Relaxed structures: Fddd TiGe2(010) on R-3c RhF3(0001)

2 cells of TiGe2(010) on 2 of RhF3(0001), with [100] along [11-20]; the film is strained by −3.6% and −4.1% in the plane and +2.1% along its normal. The learned potential PET-MAD placed the film on the substrate, for up to three pairs of terminations. DFT then relaxed up to 6 Å on each side of the interface, with the rest of the substrate held and the rest of the film rigid, and the same atoms of each slab alone.

The interface (60 F, 24 Ge, 20 Rh and 12 Ti atoms), relaxed in r2SCAN+rVV10:
116
Lattice="-2.4186 4.189 0 -7.2556 -4.189 0 0 0 50.4" pbc="T T F"
F -8.455 0.056 7.692
F -5.665 0.675 7.732
Rh -6.827 -0.967 7.893
F -7.96 -2.61 8.071
F -5.062 -1.779 8.115
F -3.355 2.965 8.093
F -3.136 -0.116 8.201
Rh -0.089 0.044 9.139
Rh -4.674 -0.177 9.206
F -6.4 -2.764 10.311
F -4.05 1.367 10.3
F -1.677 2.801 10.277
F -6.401 -0.036 10.398
F -1.582 -0.015 10.421
F -3.862 -1.394 10.501
Rh -7.231 1.384 11.495
Rh -2.435 1.405 11.465
F -5.629 -1.371 12.616
F -8.091 0 12.616
F -3.254 0 12.616
F -5.629 1.371 12.616
F -0.791 1.371 12.616
F -3.21 2.818 12.616
Rh -7.256 -1.396 13.744
Rh -2.419 -1.396 13.744
F -6.42 -2.793 14.873
F -4.046 -1.422 14.873
F -6.464 0.026 14.873
F -1.627 0.026 14.873
F -4.001 1.396 14.873
F -1.627 2.767 14.873
Rh -4.837 0 16.001
Rh 0 0 16.001
F -8.047 -2.767 17.13
F -5.673 -1.396 17.13
F -8.047 -0.025 17.13
F -3.21 -0.025 17.13
F -5.629 1.422 17.13
F -3.254 2.793 17.13
Rh -4.837 -2.793 18.258
Rh -2.418 1.396 18.258
F -6.464 -2.818 19.387
F -4.046 -1.371 19.387
F -6.42 0 19.387
F -1.583 0 19.387
F -4.046 1.371 19.387
F -1.627 2.818 19.387
Rh -7.256 -1.396 20.515
Rh -2.418 -1.396 20.515
F -5.629 -1.422 21.644
F -8.047 0.026 21.644
F -3.21 0.025 21.644
F -5.673 1.396 21.644
F -0.836 1.396 21.644
F -3.21 2.767 21.644
Rh -4.837 0 22.773
Rh 0 0 22.773
F -6.458 -2.776 23.908
F -8.847 -1.397 23.909
F -4.001 -1.404 23.89
F -6.463 -0.026 23.902
F -1.624 -0.012 23.913
F -4.04 1.416 23.901
Rh -7.246 1.397 25.023
Rh -2.425 1.402 25.041
F -5.627 -1.334 26.099
F -5.61 1.373 26.148
F -3.231 2.865 26.122
F -8.078 0.011 26.183
F -3.255 -0.003 26.184
F -0.814 1.396 26.196
Rh -7.186 -1.372 27.282
Rh -4.799 2.768 27.295
F -6.277 -2.804 28.296
F -3.906 1.384 28.329
F -6.33 -0.06 28.457
F -1.591 -0.069 28.537
F -3.773 -1.668 28.795
F -8.571 -1.39 28.778
Rh -4.758 0.212 29.91
Ge -6.296 -3.117 30.177
Ge -2.356 0.601 30.255
Ti -8.371 -1.413 30.741
Ti -3.528 -1.751 30.83
Ge -5.954 -1.184 31.684
Ge -3.512 2.921 31.677
Ge -4.615 0.803 32.382
Ge -7.214 -3.435 32.642
Ti -7.137 0.759 33.2
Ti -2.304 0.761 33.452
Ge -3.519 -1.358 33.93
Ge -8.358 -1.307 34.014
Ge -5.925 -1.333 34.691
Ge -3.528 2.844 34.758
Ti -7.166 -3.413 35.432
Ti -4.727 0.746 35.43
Ge -7.152 0.757 36.197
Ge -2.315 0.757 36.197
Ge -8.361 -1.337 36.919
Ge -3.524 -1.337 36.919
Ti -5.944 -1.337 37.658
Ti -3.525 2.852 37.658
Ge -7.149 -3.434 38.4
Ge -4.731 0.756 38.4
Ge -7.15 0.755 39.083
Ge -2.313 0.755 39.083
Ti -8.361 -1.34 39.77
Ti -3.524 -1.34 39.77
Ge -5.943 -1.344 40.657
Ge -3.524 2.845 40.657
Ge -7.147 -3.44 41.323
Ge -4.729 0.749 41.323
Ti -7.148 0.755 41.874
Ti -2.311 0.755 41.874
Ge -8.342 -1.346 42.674
Ge -3.505 -1.346 42.674

The strained slab of Fddd TiGe2(010) alone (24 Ge and 12 Ti atoms), relaxed in r2SCAN+rVV10:
36
Lattice="-2.4186 4.189 0 -7.2556 -4.189 0 0 0 25.6" pbc="T T F"
Ge -7.15 0.724 6.676
Ge -2.312 0.723 6.676
Ti -8.369 -1.365 7.46
Ti -3.532 -1.365 7.46
Ge -5.95 -1.365 7.971
Ge -3.532 2.822 7.972
Ge -7.159 -3.46 8.66
Ge -4.741 0.729 8.664
Ti -7.16 0.729 9.57
Ti -2.323 0.729 9.57
Ge -8.368 -1.366 10.244
Ge -3.531 -1.366 10.245
Ge -5.95 -1.365 10.974
Ge -3.531 2.824 10.974
Ti -7.159 -3.46 11.656
Ti -4.741 0.729 11.656
Ge -7.159 0.73 12.439
Ge -2.322 0.73 12.439
Ge -8.368 -1.365 13.161
Ge -3.531 -1.365 13.161
Ti -5.951 -1.365 13.9
Ti -3.532 2.824 13.9
Ge -7.156 -3.461 14.642
Ge -4.737 0.728 14.642
Ge -7.156 0.727 15.325
Ge -2.319 0.728 15.325
Ti -8.368 -1.367 16.013
Ti -3.531 -1.367 16.013
Ge -5.95 -1.371 16.899
Ge -3.531 2.818 16.899
Ge -7.154 -3.468 17.566
Ge -4.735 0.721 17.566
Ti -7.155 0.727 18.116
Ti -2.318 0.727 18.116
Ge -8.348 -1.373 18.916
Ge -3.511 -1.373 18.916
